Relaxed surfaces of In3Mg2Na3 (R-3m)

Miller indices refer to the conventional cell with roughly a = 5.2 Å, c = 50.6 Å. A slab's termination, or an adsorbate's site, needn't be the most stable one. Unless it was free, the lattice is the bulk crystal's, which may come from another functional.

A (11-23) slab (42 In, 28 Mg and 42 Na atoms), relaxed in r2SCAN+rVV10 with the first 30 atoms held:
112
Lattice="8.8321 0 0 -1.472 17.1863 0 0 0 32.3242" pbc="T T F"
In 2.944 16.991 13.895
In 7.36 0.808 14.046
Na 1.472 1.735 14.185
Mg 4.416 2.949 14.367
Mg 7.36 3.824 14.498
In 1.472 4.82 14.647
Na 4.416 6.027 14.829
Na 7.36 6.998 14.974
In 1.472 8.206 15.155
Mg 4.416 9.202 15.305
Mg 7.36 10.077 15.436
Na 1.472 11.29 15.618
In 4.416 12.218 15.757
In 7.36 13.221 15.908
Na 1.472 14.461 16.094
Na 4.416 15.372 16.23
In 7.36 16.613 16.416
In 2.944 0.43 16.567
Na 5.888 1.357 16.706
Mg 0 2.571 16.888
Mg 2.944 3.445 17.019
In 5.888 4.442 17.169
Na 0 5.649 17.35
Na 2.944 6.62 17.496
In 5.888 7.828 17.677
Mg 0 8.824 17.826
Mg 2.944 9.698 17.957
Na 5.888 10.912 18.139
In 0 11.839 18.279
In 2.944 12.843 18.429
Na 4.741 16.874 6.607
Na 2.975 8.058 7.191
Na 7.991 7.261 7.597
In 5.664 9.685 7.772
Na 5.98 12.954 7.819
Mg -0.289 10.599 7.877
Mg 2.939 11.451 8.073
In 2.972 14.615 8.076
In 0.354 13.406 8.228
Na 1.428 2.743 8.33
Na -0.323 16.508 8.352
In 4.212 0.661 8.865
In 7.271 1.664 8.927
Mg 4.495 3.593 9.375
Mg 7.507 4.568 9.493
In 1.624 5.684 9.508
Na 4.847 6.838 9.641
In 1.382 8.79 9.887
Na 5.045 15.92 9.988
Mg 7.232 9.243 10.264
Mg 4.257 9.962 10.38
Na 1.179 11.819 10.7
In 4.197 12.995 10.702
In 7.47 13.937 10.763
Na 1.682 15.343 10.936
In -0.006 0.153 11.365
In 2.792 1.297 11.45
Na 5.828 1.805 11.656
Mg 0.027 3.156 11.734
Mg 2.888 4.254 11.96
Na -0.177 6.443 12.047
In 5.85 5.045 12.121
Na 2.871 7.43 12.368
In 5.826 8.466 12.729
Mg 0.048 9.603 12.837
Na 6.039 11.619 12.838
Mg 3.016 10.626 13.02
In 0.02 12.671 13.325
Na 5.748 14.919 13.285
In 2.895 13.69 13.412
Na -0.018 15.773 13.677
Na 5.906 14.061 18.647
In 2.993 16.144 18.912
Na 0.14 14.915 19.039
In 5.869 17.163 18.999
Mg 4.345 2.021 19.304
Na 1.321 1.029 19.486
Mg 7.312 3.045 19.487
In 1.534 4.181 19.596
Na 4.49 5.217 19.957
In 1.511 7.603 20.203
Na 7.537 6.205 20.278
Mg 4.472 8.393 20.364
Mg 7.334 9.492 20.59
Na 1.532 10.843 20.668
In 4.568 11.35 20.874
In 7.366 12.495 20.96
Na 4.206 14.49 21.388
Na 6.181 0.829 21.624
In 7.25 15.897 21.561
In 1.691 16.839 21.622
Mg 3.103 2.686 21.944
Mg 0.128 3.405 22.061
Na 0.843 13.914 22.336
In 5.978 3.857 22.437
Na 2.513 5.809 22.683
In 5.736 6.963 22.816
Mg -0.147 8.08 22.831
Mg 2.865 9.054 22.949
In 0.089 10.984 23.397
In 3.149 11.986 23.459
Na 5.932 9.904 23.994
Na 6.211 13.326 23.972
In 5.534 16.427 24.097
In 2.916 15.218 24.248
Mg 4.421 1.196 24.251
Mg 7.65 2.049 24.447
Na -0.092 16.88 24.505
In 1.696 2.963 24.552
Na 8.201 5.386 24.727
Na 4.385 4.589 25.134
Na 1.147 12.96 25.718
